Relaxed crystal structures

SnGeF6 (Fm-3m), relaxed in r2SCAN0:
{"group": "Fm-3m", "cell": {"a": 8.357}, "sites": [["Sn", "4a", 0, 0, 0], ["Ge", "4b", 0.5, 0.5, 0.5], ["F", "24e", 0.2861, 0, 0]]}

CrSn8Ge7F48 (Fmmm), relaxed in r2SCAN0:
{"group": "Fmmm", "cell": {"a": 16.572, "b": 16.588, "c": 16.596}, "sites": [["Cr", "4a", 0, 0, 0], ["Sn", "8f", 0.25, 0.25, 0.25], ["Sn", "8g", 0.2514, 0, 0], ["Sn", "8h", 0, 0.241, 0], ["Sn", "8i", 0, 0, 0.2586], ["Ge", "4b", 0, 0, 0.5], ["Ge", "8c", 0, 0.25, 0.25], ["Ge", "8d", 0.25, 0, 0.25], ["Ge", "8e", 0.25, 0.25, 0], ["F", "8g", 0.1083, 0, 0], ["F", "8g", 0.3919, 0, 0], ["F", "8h", 0, 0.1125, 0], ["F", "8h", 0, 0.395, 0], ["F", "8i", 0, 0, 0.1064], ["F", "8i", 0, 0, 0.3904], ["F", "16j", 0.25, 0.25, 0.1074], ["F", "16k", 0.25, 0.1073, 0.25], ["F", "16l", 0.1075, 0.25, 0.25], ["F", "16m", 0, 0.1454, 0.2783], ["F", "16m", 0, 0.2216, 0.1457], ["F", "16n", 0.1442, 0, 0.2734], ["F", "16n", 0.2275, 0, 0.1444], ["F", "16o", 0.1448, 0.2248, 0], ["F", "16o", 0.2257, 0.3554, 0]]}

SnGeF6 (I4/mcm), no spin, relaxed in r2SCAN0:
{"group": "I4/mcm", "cell": {"a": 11.722, "c": 16.56}, "sites": [["Sn", "4a", 0, 0, 0.25], ["Sn", "4b", 0, 0.5, 0.25], ["Sn", "8h", 0.242, 0.742, 0], ["Ge", "4c", 0, 0, 0], ["Ge", "4d", 0, 0.5, 0], ["Ge", "8e", 0.25, 0.25, 0.25], ["F", "8f", 0, 0, 0.1075], ["F", "8g", 0, 0.5, 0.1078], ["F", "8h", 0.1096, 0.6096, 0], ["F", "8h", 0.3944, 0.8944, 0], ["F", "16i", 0.1426, 0.1426, 0.25], ["F", "16k", 0.0761, 0.8671, 0], ["F", "16l", 0.1447, 0.6447, 0.274], ["F", "16l", 0.2251, 0.7251, 0.1445]]}

Sn8Ge7TaF48 (Fmmm), relaxed in r2SCAN0:
{"group": "Fmmm", "cell": {"a": 16.712, "b": 16.729, "c": 16.764}, "sites": [["Sn", "8f", 0.25, 0.25, 0.25], ["Sn", "8g", 0.2378, 0, 0], ["Sn", "8h", 0, 0.2481, 0], ["Sn", "8i", 0, 0, 0.2511], ["Ge", "4a", 0, 0, 0], ["Ge", "8c", 0, 0.25, 0.25], ["Ge", "8d", 0.25, 0, 0.25], ["Ge", "8e", 0.25, 0.25, 0], ["Ta", "4b", 0, 0, 0.5], ["F", "8g", 0.1084, 0, 0], ["F", "8g", 0.3867, 0, 0], ["F", "8h", 0, 0.1054, 0], ["F", "8h", 0, 0.3806, 0], ["F", "8i", 0, 0, 0.1045], ["F", "8i", 0, 0, 0.3804], ["F", "16j", 0.25, 0.25, 0.1067], ["F", "16k", 0.25, 0.1069, 0.25], ["F", "16l", 0.1071, 0.25, 0.25], ["F", "16m", 0, 0.1438, 0.2642], ["F", "16m", 0, 0.2366, 0.1442], ["F", "16n", 0.1453, 0, 0.2737], ["F", "16n", 0.226, 0, 0.1455], ["F", "16o", 0.1452, 0.2724, 0], ["F", "16o", 0.2271, 0.145, 0]]}

Sn8Ge7IrF48 (Fmmm), relaxed in r2SCAN0:
{"group": "Fmmm", "cell": {"a": 16.66, "b": 16.669, "c": 16.693}, "sites": [["Sn", "8f", 0.25, 0.25, 0.25], ["Sn", "8g", 0.2412, 0, 0], ["Sn", "8h", 0, 0.2462, 0], ["Sn", "8i", 0, 0, 0.2544], ["Ge", "4a", 0, 0, 0], ["Ge", "8c", 0, 0.25, 0.25], ["Ge", "8d", 0.25, 0, 0.25], ["Ge", "8e", 0.25, 0.25, 0], ["Ir", "4b", 0, 0, 0.5], ["F", "8g", 0.1083, 0, 0], ["F", "8g", 0.3863, 0, 0], ["F", "8h", 0, 0.1072, 0], ["F", "8h", 0, 0.3857, 0], ["F", "8i", 0, 0, 0.1047], ["F", "8i", 0, 0, 0.3825], ["F", "16j", 0.25, 0.25, 0.107], ["F", "16k", 0.25, 0.1072, 0.25], ["F", "16l", 0.1072, 0.25, 0.25], ["F", "16m", 0, 0.1444, 0.2703], ["F", "16m", 0, 0.2301, 0.1444], ["F", "16n", 0.1451, 0, 0.2741], ["F", "16n", 0.2257, 0, 0.1453], ["F", "16o", 0.1441, 0.2688, 0], ["F", "16o", 0.2304, 0.1442, 0]]}

CrSn8Ge7F48 (Fmmm), relaxed in PBEsol:
{"group": "Fmmm", "cell": {"a": 16.67, "b": 16.687, "c": 16.69}, "sites": [["Cr", "4a", 0, 0, 0], ["Sn", "8f", 0.25, 0.25, 0.25], ["Sn", "8g", 0.2435, 0, 0], ["Sn", "8h", 0, 0.2514, 0], ["Sn", "8i", 0, 0, 0.2549], ["Ge", "4b", 0, 0, 0.5], ["Ge", "8c", 0, 0.25, 0.25], ["Ge", "8d", 0.25, 0, 0.25], ["Ge", "8e", 0.25, 0.25, 0], ["F", "8g", 0.1127, 0, 0], ["F", "8g", 0.3928, 0, 0], ["F", "8h", 0, 0.1086, 0], ["F", "8h", 0, 0.3906, 0], ["F", "8i", 0, 0, 0.1078], ["F", "8i", 0, 0, 0.39], ["F", "16j", 0.25, 0.25, 0.1088], ["F", "16k", 0.25, 0.1088, 0.25], ["F", "16l", 0.1088, 0.25, 0.25], ["F", "16m", 0, 0.142, 0.2658], ["F", "16m", 0, 0.2345, 0.142], ["F", "16n", 0.1427, 0, 0.2715], ["F", "16n", 0.2284, 0, 0.1431], ["F", "16o", 0.1423, 0.2689, 0], ["F", "16o", 0.2307, 0.1427, 0]]}

Sn8Ge7VF48 (Fmmm), relaxed in r2SCAN0:
{"group": "Fmmm", "cell": {"a": 16.568, "b": 16.609, "c": 16.62}, "sites": [["Sn", "8f", 0.25, 0.25, 0.25], ["Sn", "8g", 0.2514, 0, 0], ["Sn", "8h", 0, 0.2571, 0], ["Sn", "8i", 0, 0, 0.2389], ["Ge", "4a", 0, 0, 0], ["Ge", "8c", 0, 0.25, 0.25], ["Ge", "8d", 0.25, 0, 0.25], ["Ge", "8e", 0.25, 0.25, 0], ["V", "4b", 0, 0, 0.5], ["F", "8g", 0.107, 0, 0], ["F", "8g", 0.3878, 0, 0], ["F", "8h", 0, 0.1052, 0], ["F", "8h", 0, 0.3871, 0], ["F", "8i", 0, 0, 0.1099], ["F", "8i", 0, 0, 0.3946], ["F", "16j", 0.25, 0.25, 0.1073], ["F", "16k", 0.25, 0.1072, 0.25], ["F", "16l", 0.1075, 0.25, 0.25], ["F", "16m", 0, 0.1458, 0.2206], ["F", "16m", 0, 0.2207, 0.3539], ["F", "16n", 0.145, 0, 0.2224], ["F", "16n", 0.2232, 0, 0.3543], ["F", "16o", 0.1444, 0.2741, 0], ["F", "16o", 0.227, 0.1448, 0]]}

MnSn8Ge7F48 (Fmmm), relaxed in r2SCAN0:
{"group": "Fmmm", "cell": {"a": 16.547, "b": 16.559, "c": 16.566}, "sites": [["Mn", "4a", 0, 0, 0], ["Sn", "8f", 0.25, 0.25, 0.25], ["Sn", "8g", 0.2487, 0, 0], ["Sn", "8h", 0, 0.2567, 0], ["Sn", "8i", 0, 0, 0.2418], ["Ge", "4b", 0, 0, 0.5], ["Ge", "8c", 0, 0.25, 0.25], ["Ge", "8d", 0.25, 0, 0.25], ["Ge", "8e", 0.25, 0.25, 0], ["F", "8g", 0.1091, 0, 0], ["F", "8g", 0.3921, 0, 0], ["F", "8h", 0, 0.1074, 0], ["F", "8h", 0, 0.3903, 0], ["F", "8i", 0, 0, 0.11], ["F", "8i", 0, 0, 0.394], ["F", "16j", 0.25, 0.25, 0.1074], ["F", "16k", 0.25, 0.1074, 0.25], ["F", "16l", 0.1075, 0.25, 0.25], ["F", "16m", 0, 0.1453, 0.2221], ["F", "16m", 0, 0.2221, 0.3546], ["F", "16n", 0.1443, 0, 0.2259], ["F", "16n", 0.2268, 0, 0.3555], ["F", "16o", 0.1445, 0.2748, 0], ["F", "16o", 0.2259, 0.1446, 0]]}

Sn8Ge7WF48 (Fmmm), relaxed in r2SCAN0:
{"group": "Fmmm", "cell": {"a": 16.698, "b": 16.709, "c": 16.744}, "sites": [["Sn", "8f", 0.25, 0.25, 0.25], ["Sn", "8g", 0.2401, 0, 0], ["Sn", "8h", 0, 0.2448, 0], ["Sn", "8i", 0, 0, 0.2529], ["Ge", "4a", 0, 0, 0], ["Ge", "8c", 0, 0.25, 0.25], ["Ge", "8d", 0.25, 0, 0.25], ["Ge", "8e", 0.25, 0.25, 0], ["W", "4b", 0, 0, 0.5], ["F", "8g", 0.1079, 0, 0], ["F", "8g", 0.3854, 0, 0], ["F", "8h", 0, 0.1068, 0], ["F", "8h", 0, 0.3846, 0], ["F", "8i", 0, 0, 0.1042], ["F", "8i", 0, 0, 0.3802], ["F", "16j", 0.25, 0.25, 0.1067], ["F", "16k", 0.25, 0.1071, 0.25], ["F", "16l", 0.1071, 0.25, 0.25], ["F", "16m", 0, 0.1446, 0.27], ["F", "16m", 0, 0.2305, 0.1447], ["F", "16n", 0.1453, 0, 0.2738], ["F", "16n", 0.2261, 0, 0.1455], ["F", "16o", 0.1442, 0.2682, 0], ["F", "16o", 0.2311, 0.1444, 0]]}

RhSn8Ge7F48 (Fmmm), relaxed in r2SCAN0:
{"group": "Fmmm", "cell": {"a": 16.631, "b": 16.636, "c": 16.659}, "sites": [["Rh", "4a", 0, 0, 0], ["Sn", "8f", 0.25, 0.25, 0.25], ["Sn", "8g", 0.258, 0, 0], ["Sn", "8h", 0, 0.2524, 0], ["Sn", "8i", 0, 0, 0.2444], ["Ge", "4b", 0, 0, 0.5], ["Ge", "8c", 0, 0.25, 0.25], ["Ge", "8d", 0.25, 0, 0.25], ["Ge", "8e", 0.25, 0.25, 0], ["F", "8g", 0.1124, 0, 0], ["F", "8g", 0.3912, 0, 0], ["F", "8h", 0, 0.1134, 0], ["F", "8h", 0, 0.3925, 0], ["F", "8i", 0, 0, 0.1164], ["F", "8i", 0, 0, 0.3951], ["F", "16j", 0.25, 0.25, 0.1071], ["F", "16k", 0.25, 0.1073, 0.25], ["F", "16l", 0.1073, 0.25, 0.25], ["F", "16m", 0, 0.1443, 0.2294], ["F", "16m", 0, 0.2299, 0.3557], ["F", "16n", 0.145, 0, 0.2255], ["F", "16n", 0.2253, 0, 0.3549], ["F", "16o", 0.144, 0.2306, 0], ["F", "16o", 0.2298, 0.3559, 0]]}

Sn8Ge7MoF48 (Fmmm), relaxed in r2SCAN0:
{"group": "Fmmm", "cell": {"a": 16.684, "b": 16.694, "c": 16.729}, "sites": [["Sn", "8f", 0.25, 0.25, 0.25], ["Sn", "8g", 0.2402, 0, 0], ["Sn", "8h", 0, 0.2453, 0], ["Sn", "8i", 0, 0, 0.2535], ["Ge", "4a", 0, 0, 0], ["Ge", "8c", 0, 0.25, 0.25], ["Ge", "8d", 0.25, 0, 0.25], ["Ge", "8e", 0.25, 0.25, 0], ["Mo", "4b", 0, 0, 0.5], ["F", "8g", 0.1081, 0, 0], ["F", "8g", 0.3862, 0, 0], ["F", "8h", 0, 0.1069, 0], ["F", "8h", 0, 0.3851, 0], ["F", "8i", 0, 0, 0.1043], ["F", "8i", 0, 0, 0.3807], ["F", "16j", 0.25, 0.25, 0.1068], ["F", "16k", 0.25, 0.1071, 0.25], ["F", "16l", 0.1071, 0.25, 0.25], ["F", "16m", 0, 0.1446, 0.2705], ["F", "16m", 0, 0.2301, 0.1447], ["F", "16n", 0.1453, 0, 0.2744], ["F", "16n", 0.2256, 0, 0.1455], ["F", "16o", 0.1443, 0.269, 0], ["F", "16o", 0.2303, 0.1444, 0]]}
